Relaxed point defects in Zn2SiO4 (Pbca)

Each is one defect in a periodic cell, named by the atoms that it adds and removes. Nearby atoms may have rearranged, and its site needn't be the most stable one. Unless it was free, the lattice is the bulk crystal's, which may come from another functional.

One interstitial B atom (BO64Si16Zn32, charge +3), loosely relaxed in r2SCAN:
113
Lattice="-6.1083 0 -9.6763 -6.1083 0 9.6763 -6.1083 10.9044 0" pbc="T T T"
Si -11.403 9.54 -8.534
Zn -9.502 7.232 -7.889
O -11.216 8.158 -7.654
O -9.777 5.285 -7.408
O -11.639 10.729 -7.439
O -7.184 2.765 -6.984
Zn -8.688 1.638 -6.483
Si -6.966 4.102 -6.004
Zn -11.312 10.144 -5.614
Zn -10.09 4.813 -5.534
O -5.66 3.936 -5.048
O -8.258 4.358 -5.047
O -9.633 9.423 -5.036
O -13.16 9.793 -5.03
O -12.667 6.984 -4.697
O -5.23 1.02 -4.647
O -8.7 1.454 -4.581
O -10.063 6.582 -4.615
Zn -7.044 0.639 -3.993
Zn -8.222 6.15 -4.017
Si -3.936 1.321 -3.72
Si -11.38 6.866 -3.696
Si -10.018 1.347 -3.62
Zn -5.809 3.701 -3.062
Zn -9.492 9.143 -3.093
Zn -11.742 3.776 -3.035
O -4.116 2.706 -2.853
O -11.206 8.209 -2.762
O -10.172 2.698 -2.693
O -9.804 0.133 -2.55
O -3.649 0.133 -2.621
O -11.626 5.647 -2.637
O -5.532 5.578 -2.645
O -6.671 0.131 -2.16
O -8.593 5.617 -2.19
O -7.167 2.691 -2.098
O -8.15 8.189 -2.067
O -14.295 8.149 -2.044
Zn -8.801 3.735 -1.759
Zn -12.608 9.126 -1.765
Zn -6.488 9.212 -1.805
Si -14.432 6.744 -1.189
Si -6.998 1.373 -1.14
Si -8.337 6.845 -1.138
Zn -4.287 0.43 -0.887
Zn -5.219 6.242 -0.857
Zn -11.221 6.172 -0.824
Zn -10.129 0.723 -0.727
O -13.106 6.506 -0.278
O -8.274 1.08 -0.179
O -11.802 1.528 -0.155
O -5.685 1.517 -0.16
O -7.025 6.593 -0.201
O -2.206 1.481 -0.126
O -15.699 6.727 -0.143
O -9.62 6.969 -0.135
O -8.654 3.947 0.207
O -2.53 3.903 0.166
O -11.235 4.375 0.188
O -5.248 4.427 0.2
O -12.684 9.416 0.205
O -6.608 9.473 0.168
O -16.214 9.803 0.198
O -10.09 9.803 0.26
B -2.732 2.555 0.517
Zn -13.011 4.858 0.775
Zn -7.089 4.855 0.817
Zn -14.369 10.166 0.773
Zn -8.297 9.774 0.938
Si -3.942 4.286 1.07
Si -9.966 4.058 1.162
Si -11.407 9.514 1.207
O -3.717 2.583 1.536
Zn -6.006 1.626 1.748
Zn -9.563 7.114 1.848
Zn -11.843 1.701 1.857
O -10.189 2.704 2.072
O -11.193 8.176 2.124
O -9.736 5.248 2.266
O -11.612 10.755 2.256
O -12.852 5.33 2.616
O -8.604 10.73 2.627
O -14.646 10.767 2.603
O -6.77 5.306 2.672
O -14.245 8.206 2.738
O -8.159 8.226 2.697
O -7.13 2.726 2.822
Zn -6.462 7.199 3.018
Zn -8.847 1.714 3.062
Zn -12.583 7.207 3.085
Si -6.948 4.085 3.744
Si -8.357 9.528 3.724
Si -14.432 9.552 3.68
Zn -10.113 4.752 4.092
Zn -11.288 10.206 4.102
O -13.142 9.818 4.642
O -5.607 3.952 4.657
O -9.647 9.384 4.701
O -8.231 4.342 4.765
O -8.712 1.483 5.026
O -10.113 6.552 5.028
O -12.711 6.951 5.025
O -5.212 1.071 5.117
Zn -7.067 0.671 5.64
Zn -8.261 6.41 5.57
Si -11.41 6.818 5.99
Zn -9.557 9.175 6.693
Zn -8.633 3.776 6.826
O -11.221 8.144 6.965
O -8.562 5.614 7.342
O -6.913 0.199 7.544
O -7.09 2.809 7.541
Si -6.938 1.5 8.498

One interstitial B atom (BO64Si16Zn32, charge +1), loosely relaxed in r2SCAN:
113
Lattice="-6.1083 0 -9.6763 -6.1083 0 9.6763 -6.1083 10.9044 0" pbc="T T T"
Si -11.418 9.492 -8.519
Zn -9.502 7.185 -7.87
O -11.193 8.162 -7.58
O -9.855 5.306 -7.475
O -11.631 10.743 -7.483
O -7.03 2.769 -6.96
Zn -8.55 1.623 -6.626
Si -6.911 4.127 -6.031
Zn -10.078 4.778 -5.585
Zn -11.27 10.225 -5.632
O -8.219 4.405 -5.099
O -5.627 4.018 -5.043
O -9.63 9.441 -4.973
O -13.118 9.814 -5.04
O -8.656 1.443 -4.67
O -5.184 1.062 -4.591
O -10.067 6.567 -4.623
O -12.664 6.95 -4.646
Zn -8.212 6.195 -4.082
Zn -7.013 0.665 -3.999
Si -10.019 1.348 -3.791
Si -3.874 1.4 -3.678
Si -11.361 6.848 -3.67
Zn -5.847 3.69 -3.109
Zn -11.917 3.752 -3.034
Zn -9.537 9.26 -2.969
O -10.253 2.686 -2.865
O -4.09 2.825 -2.877
O -9.882 0.07 -2.781
O -11.187 8.196 -2.724
O -11.596 5.622 -2.606
O -5.526 5.558 -2.61
O -3.587 0.25 -2.544
O -7.315 2.688 -2.252
O -8.59 5.617 -2.257
O -6.673 0.199 -2.122
O -8.118 8.168 -2.093
O -14.225 8.178 -2.038
Zn -8.951 3.75 -1.849
Zn -6.493 9.221 -1.828
Zn -12.539 9.201 -1.711
Si -7.263 1.412 -1.209
Si -8.301 6.806 -1.174
Si -14.392 6.81 -1.13
Zn -10.315 0.466 -0.95
Zn -5.181 6.592 -0.956
Zn -11.23 6.201 -0.789
Zn -3.879 0.971 -0.696
O -8.57 0.988 -0.392
O -6.968 6.455 -0.27
O -1.993 1.02 -0.157
O -11.691 1.558 -0.231
O -13.083 6.573 -0.198
O -15.709 6.873 -0.156
O -9.571 6.973 -0.17
B -5.133 2.447 -0.086
O -6.385 1.972 0.06
O -8.662 3.985 0.124
O -2.494 3.94 0.242
O -11.234 4.397 0.171
O -6.601 9.34 0.168
O -12.722 9.516 0.236
O -16.242 9.709 0.182
O -10.131 9.947 0.171
O -5.089 3.84 0.306
Zn -6.977 4.693 0.733
Zn -13.053 4.767 0.745
Zn -8.263 10.147 0.74
Zn -14.423 10.258 0.764
Si -9.945 4.1 1.125
Si -11.384 9.638 1.159
Si -3.722 3.978 1.288
Zn -11.786 1.73 1.727
Zn -9.502 7.198 1.8
O -10.137 2.755 2.058
O -11.167 8.253 2.065
O -9.726 5.312 2.206
O -3.89 2.719 2.329
O -11.589 10.782 2.302
O -12.8 5.346 2.578
O -6.679 5.275 2.558
O -14.697 10.741 2.622
O -8.551 10.671 2.598
O -8.101 8.13 2.777
O -14.261 8.172 2.795
Zn -5.491 1.704 2.855
O -7.114 2.726 2.883
Zn -8.804 1.73 3.033
Zn -12.55 7.216 3.002
Zn -6.427 7.141 3.062
Si -6.95 4.135 3.703
Si -14.456 9.533 3.703
Si -8.292 9.484 3.689
Zn -10.072 4.761 4.041
Zn -11.289 9.95 4.055
O -8.236 4.44 4.634
O -13.136 9.808 4.634
O -5.638 4.006 4.667
O -9.602 9.333 4.656
O -5.189 1.099 4.856
O -8.687 1.488 5.006
O -12.653 6.965 4.999
O -10.057 6.538 5.075
Zn -7.044 0.69 5.589
Zn -8.205 6.172 5.652
Si -11.378 6.76 5.984
Zn -9.479 9.093 6.609
O -11.183 8.073 7.022
O -6.62 0.196 7.418
O -8.528 5.599 7.48
O -7.176 2.737 7.598
Zn -8.864 3.728 7.905
Si -6.904 1.398 8.515

One interstitial B atom (BO64Si16Zn32, charge +2, atomic moments summing to 0.7 μB), loosely relaxed in r2SCAN:
113
Lattice="-6.1083 0 -9.6763 -6.1083 0 9.6763 -6.1083 10.9044 0" pbc="T T T"
Si -11.398 9.508 -8.529
Zn -9.503 7.181 -7.868
O -11.191 8.165 -7.602
O -9.857 5.287 -7.46
O -11.638 10.744 -7.482
O -7.059 2.769 -6.957
Zn -8.592 1.637 -6.637
Si -6.908 4.123 -6.026
Zn -10.077 4.795 -5.565
Zn -11.281 10.219 -5.641
O -8.214 4.405 -5.091
O -13.121 9.793 -5.053
O -5.612 4.008 -5.046
O -9.648 9.434 -4.996
O -8.683 1.467 -4.678
O -12.661 6.947 -4.651
O -5.21 1.084 -4.612
O -10.063 6.569 -4.615
Zn -7.044 0.649 -4.071
Zn -8.204 6.193 -4.074
Si -10.025 1.358 -3.769
Si -3.917 1.38 -3.672
Si -11.366 6.834 -3.669
Zn -5.838 3.72 -3.118
Zn -11.903 3.749 -3.045
Zn -9.534 9.191 -3.03
O -10.24 2.698 -2.841
O -9.871 0.106 -2.729
O -4.148 2.729 -2.722
O -11.189 8.171 -2.715
O -3.658 0.174 -2.59
O -11.602 5.608 -2.611
O -5.517 5.573 -2.615
O -6.75 0.141 -2.211
O -7.246 2.712 -2.168
O -8.583 5.617 -2.248
O -8.117 8.179 -2.107
O -14.244 8.177 -2.031
Zn -8.925 3.747 -1.839
Zn -6.489 9.235 -1.837
Zn -12.549 9.167 -1.725
Si -7.212 1.358 -1.255
Si -8.314 6.827 -1.185
Si -14.403 6.805 -1.131
Zn -5.182 6.607 -0.963
Zn -10.24 0.547 -0.888
Zn -3.838 0.772 -0.769
Zn -11.235 6.192 -0.794
O -8.463 1.043 -0.316
O -6.975 6.506 -0.276
O -2.03 1.064 -0.155
O -11.707 1.546 -0.211
O -13.091 6.561 -0.205
O -9.581 6.981 -0.177
O -6.03 1.635 -0.1
B -5.061 2.539 -0.103
O -15.715 6.859 -0.148
O -8.651 3.952 0.136
O -2.51 3.958 0.215
O -11.232 4.39 0.17
O -6.582 9.371 0.155
O -12.702 9.52 0.222
O -16.211 9.746 0.19
O -10.115 9.959 0.225
O -5.116 3.868 0.259
Zn -13.054 4.766 0.744
Zn -7.092 4.843 0.782
Zn -14.393 10.246 0.796
Zn -8.218 10.162 0.784
Si -9.949 4.087 1.125
Si -11.394 9.64 1.187
Si -3.72 3.994 1.273
Zn -11.802 1.732 1.754
Zn -9.518 7.205 1.794
O -10.155 2.756 2.069
O -11.173 8.256 2.082
O -3.937 2.651 2.188
O -9.691 5.309 2.188
O -11.617 10.78 2.328
O -12.788 5.338 2.58
O -6.651 5.295 2.575
O -8.568 10.678 2.615
O -14.696 10.762 2.638
O -8.121 8.132 2.776
O -14.259 8.184 2.781
Zn -5.515 1.7 2.928
O -7.126 2.743 2.857
Zn -12.56 7.21 3.004
Zn -8.817 1.746 3.052
Zn -6.425 7.177 3.071
Si -6.948 4.141 3.701
Si -14.462 9.538 3.699
Si -8.313 9.48 3.696
Zn -10.069 4.786 4.023
Zn -11.313 9.923 4.076
O -5.625 3.975 4.648
O -8.232 4.449 4.635
O -9.612 9.352 4.682
O -13.159 9.814 4.654
O -5.204 1.099 4.891
O -8.717 1.526 5.041
O -12.657 6.975 4.998
O -10.064 6.553 5.056
Zn -7.071 0.698 5.597
Zn -8.216 6.204 5.638
Si -11.376 6.777 5.977
Zn -9.489 9.128 6.642
O -11.185 8.084 7.02
O -6.663 0.205 7.425
O -8.544 5.609 7.461
O -7.163 2.743 7.596
Zn -8.827 3.746 7.859
Si -6.908 1.408 8.52
